Relaxed structures: Tl2Au2Se3S

A uniaxial stress strained Tl2Au2Se3S along [010]. Positive strain is tensile. Indices refer to the conventional cell of the ordered crystal (Amm2). On the tetragonal axes of the simpler crystal in which Se and S aren't told apart, [010] is of the type <110>. The atoms and the rest of the lattice relaxed, so that the only stress is the imposed one.

Tl2Au2Se3S (Amm2), relaxed in HISS:
{"group": "Amm2", "cell": {"a": 3.59, "b": 10.98, "c": 11.067}, "sites": [["Au", "2a", 0, 0, 0.0029], ["Au", "2a", 0, 0, 0.5025], ["S", "2b", 0.5, 0, 0.1427], ["Se", "2b", 0.5, 0, 0.8519], ["Se", "4e", 0.5, 0.1529, 0.5016], ["Tl", "4d", 0, 0.2398, 0.2484]]}

Tl2Au2Se3S (Amm2), -1.2% uniaxial strain along [010], relaxed in r2SCAN:
{"group": "Amm2", "cell": {"a": 3.627, "b": 10.774, "c": 11.047}, "sites": [["Au", "2a", 0, 0, 0.0027], ["Au", "2a", 0, 0, 0.5027], ["S", "2b", 0.5, 0, 0.1444], ["Se", "2b", 0.5, 0, 0.8496], ["Se", "4e", 0.5, 0.1572, 0.5018], ["Tl", "4d", 0, 0.2398, 0.2486]]}

Tl2Au2Se3S (Amm2), -1.2% uniaxial strain along [010], relaxed in PBEsol:
{"group": "Amm2", "cell": {"a": 3.61, "b": 10.47, "c": 10.755}, "sites": [["Au", "2a", 0, 0, 0.0027], ["Au", "2a", 0, 0, 0.503], ["S", "2b", 0.5, 0, 0.1474], ["Se", "2b", 0.5, 0, 0.8454], ["Se", "4e", 0.5, 0.1614, 0.5019], ["Tl", "4d", 0, 0.2404, 0.2489]]}

Tl2Au2Se3S (Amm2), -1.2% uniaxial strain along [010], relaxed in HSE06:
{"group": "Amm2", "cell": {"a": 3.619, "b": 10.919, "c": 11.183}, "sites": [["Au", "2a", 0, 0, 0.0026], ["Au", "2a", 0, 0, 0.5027], ["S", "2b", 0.5, 0, 0.1413], ["Se", "2b", 0.5, 0, 0.8526], ["Se", "4e", 0.5, 0.1541, 0.5018], ["Tl", "4d", 0, 0.2399, 0.2486]]}

Tl2Au2Se3S (Amm2), -1.2% uniaxial strain along [010], relaxed in HISS:
{"group": "Amm2", "cell": {"a": 3.594, "b": 10.846, "c": 11.123}, "sites": [["Au", "2a", 0, 0, 0.0025], ["Au", "2a", 0, 0, 0.5028], ["S", "2b", 0.5, 0, 0.1415], ["Se", "2b", 0.5, 0, 0.8523], ["Se", "4e", 0.5, 0.1545, 0.5019], ["Tl", "4d", 0, 0.2399, 0.2486]]}

Tl2Au2Se3S (Amm2), +1.2% uniaxial strain along [010], relaxed in r2SCAN:
{"group": "Amm2", "cell": {"a": 3.619, "b": 11.036, "c": 10.935}, "sites": [["Au", "2a", 0, 0, 0.0035], ["Au", "2a", 0, 0, 0.5022], ["S", "2b", 0.5, 0, 0.1467], ["Se", "2b", 0.5, 0, 0.8487], ["Se", "4e", 0.5, 0.1541, 0.5013], ["Tl", "4d", 0, 0.24, 0.2482]]}

Tl2Au2Se3S (Amm2), +1.2% uniaxial strain along [010], relaxed in PBEsol:
{"group": "Amm2", "cell": {"a": 3.601, "b": 10.724, "c": 10.636}, "sites": [["Au", "2a", 0, 0, 0.0033], ["Au", "2a", 0, 0, 0.5026], ["S", "2b", 0.5, 0, 0.1496], ["Se", "2b", 0.5, 0, 0.8443], ["Se", "4e", 0.5, 0.1583, 0.5015], ["Tl", "4d", 0, 0.2407, 0.2485]]}

Tl2Au2Se3S (Amm2), +1.2% uniaxial strain along [010], relaxed in HSE06:
{"group": "Amm2", "cell": {"a": 3.612, "b": 11.185, "c": 11.082}, "sites": [["Au", "2a", 0, 0, 0.0033], ["Au", "2a", 0, 0, 0.5021], ["S", "2b", 0.5, 0, 0.1435], ["Se", "2b", 0.5, 0, 0.8519], ["Se", "4e", 0.5, 0.1509, 0.5013], ["Tl", "4d", 0, 0.2397, 0.2483]]}

Tl2Au2Se3S (Amm2), +1.2% uniaxial strain along [010], relaxed in HISS:
{"group": "Amm2", "cell": {"a": 3.587, "b": 11.109, "c": 11.013}, "sites": [["Au", "2a", 0, 0, 0.0033], ["Au", "2a", 0, 0, 0.5022], ["S", "2b", 0.5, 0, 0.1438], ["Se", "2b", 0.5, 0, 0.8514], ["Se", "4e", 0.5, 0.1514, 0.5013], ["Tl", "4d", 0, 0.2398, 0.2483]]}

Tl2Au2Se3S (Amm2), +2.4% uniaxial strain along [010], relaxed in r2SCAN:
{"group": "Amm2", "cell": {"a": 3.615, "b": 11.167, "c": 10.881}, "sites": [["Au", "2a", 0, 0, 0.0039], ["Au", "2a", 0, 0, 0.502], ["S", "2b", 0.5, 0, 0.1479], ["Se", "2b", 0.5, 0, 0.8483], ["Se", "4e", 0.5, 0.1525, 0.501], ["Tl", "4d", 0, 0.2399, 0.248]]}

Tl2Au2Se3S (Amm2), +2.4% uniaxial strain along [010], relaxed in PBEsol:
{"group": "Amm2", "cell": {"a": 3.597, "b": 10.851, "c": 10.576}, "sites": [["Au", "2a", 0, 0, 0.0036], ["Au", "2a", 0, 0, 0.5025], ["S", "2b", 0.5, 0, 0.1507], ["Se", "2b", 0.5, 0, 0.8437], ["Se", "4e", 0.5, 0.1567, 0.5014], ["Tl", "4d", 0, 0.2408, 0.2483]]}

Tl2Au2Se3S (Amm2), +2.4% uniaxial strain along [010], relaxed in HSE06:
{"group": "Amm2", "cell": {"a": 3.609, "b": 11.317, "c": 11.03}, "sites": [["Au", "2a", 0, 0, 0.0036], ["Au", "2a", 0, 0, 0.502], ["S", "2b", 0.5, 0, 0.1445], ["Se", "2b", 0.5, 0, 0.8514], ["Se", "4e", 0.5, 0.1494, 0.5011], ["Tl", "4d", 0, 0.2394, 0.2482]]}

Tl2Au2Se3S (Amm2), +2.4% uniaxial strain along [010], relaxed in HISS:
{"group": "Amm2", "cell": {"a": 3.584, "b": 11.241, "c": 10.959}, "sites": [["Au", "2a", 0, 0, 0.0036], ["Au", "2a", 0, 0, 0.502], ["S", "2b", 0.5, 0, 0.1449], ["Se", "2b", 0.5, 0, 0.8509], ["Se", "4e", 0.5, 0.1498, 0.5012], ["Tl", "4d", 0, 0.2396, 0.2482]]}

Tl2Au2Se3S (Amm2), +2.4% uniaxial strain along [010], other dimensions held, relaxed in r2SCAN:
{"group": "Amm2", "cell": {"a": 3.623, "b": 11.167, "c": 10.988}, "sites": [["Au", "2a", 0, 0, 0.0037], ["Au", "2a", 0, 0, 0.5021], ["S", "2b", 0.5, 0, 0.1462], ["Se", "2b", 0.5, 0, 0.8498], ["Se", "4e", 0.5, 0.1523, 0.5012], ["Tl", "4d", 0, 0.2397, 0.2479]]}

Tl2Au2Se3S (Amm2), +2.4% uniaxial strain along [010], other dimensions held, relaxed in PBEsol:
{"group": "Amm2", "cell": {"a": 3.605, "b": 10.851, "c": 10.695}, "sites": [["Au", "2a", 0, 0, 0.0035], ["Au", "2a", 0, 0, 0.5026], ["S", "2b", 0.5, 0, 0.1488], ["Se", "2b", 0.5, 0, 0.8455], ["Se", "4e", 0.5, 0.1564, 0.5015], ["Tl", "4d", 0, 0.2406, 0.2484]]}

Tl2Au2Se3S (Amm2), +2.4% uniaxial strain along [010], other dimensions held, relaxed in HSE06:
{"group": "Amm2", "cell": {"a": 3.615, "b": 11.317, "c": 11.132}, "sites": [["Au", "2a", 0, 0, 0.0036], ["Au", "2a", 0, 0, 0.502], ["S", "2b", 0.5, 0, 0.1431], ["Se", "2b", 0.5, 0, 0.8529], ["Se", "4e", 0.5, 0.1492, 0.5011], ["Tl", "4d", 0, 0.2393, 0.2481]]}

Tl2Au2Se3S (Amm2), +2.4% uniaxial strain along [010], other dimensions held, relaxed in HISS:
{"group": "Amm2", "cell": {"a": 3.59, "b": 11.241, "c": 11.067}, "sites": [["Au", "2a", 0, 0, 0.0035], ["Au", "2a", 0, 0, 0.5021], ["S", "2b", 0.5, 0, 0.1434], ["Se", "2b", 0.5, 0, 0.8525], ["Se", "4e", 0.5, 0.1497, 0.5012], ["Tl", "4d", 0, 0.2394, 0.2481]]}
